Relaxed point defects in SrPdCd4 (Cmcm)

Each is one defect in a periodic cell, named by the atoms that it adds and removes. Nearby atoms may have rearranged, and its site needn't be the most stable one. Unless it was free, the lattice is the bulk crystal's, which may come from another functional.

One Cd vacancy (Cd31Pd8Sr8), relaxed in r2SCAN:
47
Lattice="-2.2292 8.4571 -7.6539 4.4584 -16.9143 0 -11.146 8.4571 0" pbc="T T T"
Cd -4.439 8.417 -7.543
Cd -2.253 -2.986 -7.186
Cd -4.438 5.259 -7.197
Cd -8.919 5.371 -7.2
Cd -11.113 13.91 -7.202
Cd 2.338 -9.696 -5.74
Sr -2.264 -6.302 -5.74
Pd -0.021 -3.956 -5.74
Pd -4.456 -3.881 -5.74
Cd 0.008 -1.199 -5.74
Sr -4.483 1.807 -5.74
Sr -8.887 2.122 -5.74
Pd -6.688 4.461 -5.74
Pd -2.203 4.463 -5.74
Cd -6.692 7.214 -5.74
Sr -11.15 10.64 -5.74
Cd -6.655 -3.005 -4.278
Cd -2.253 -2.986 -4.294
Cd -4.438 5.259 -4.284
Cd -8.919 5.371 -4.281
Cd 0.019 -8.497 -3.938
Cd -8.943 8.475 -3.808
Cd -2.138 0.006 -3.699
Cd -6.777 0.01 -3.631
Cd 0.009 -5.388 -3.39
Cd -4.477 -5.32 -3.392
Cd -6.669 3.081 -3.373
Cd -2.271 3.061 -3.385
Pd -2.225 -4.482 -1.978
Sr -6.672 6.344 -1.965
Sr 2.226 -10.608 -1.918
Cd -2.232 -7.23 -1.895
Pd -6.698 -4.473 -1.931
Sr -0.003 -2.151 -1.908
Sr -4.443 -2.113 -1.862
Cd -8.954 1.246 -1.924
Cd -4.461 1.227 -1.932
Pd -8.927 3.984 -1.896
Cd -11.183 9.703 -1.903
Pd -4.454 3.975 -1.849
Cd -4.44 -5.376 -0.454
Cd 2.238 -13.845 -0.437
Cd -0.041 -5.396 -0.442
Cd -6.706 3.137 -0.435
Cd -4.547 -8.447 -0.196
Cd 0.091 -8.451 -0.128
Cd -6.714 0.018 -0.019
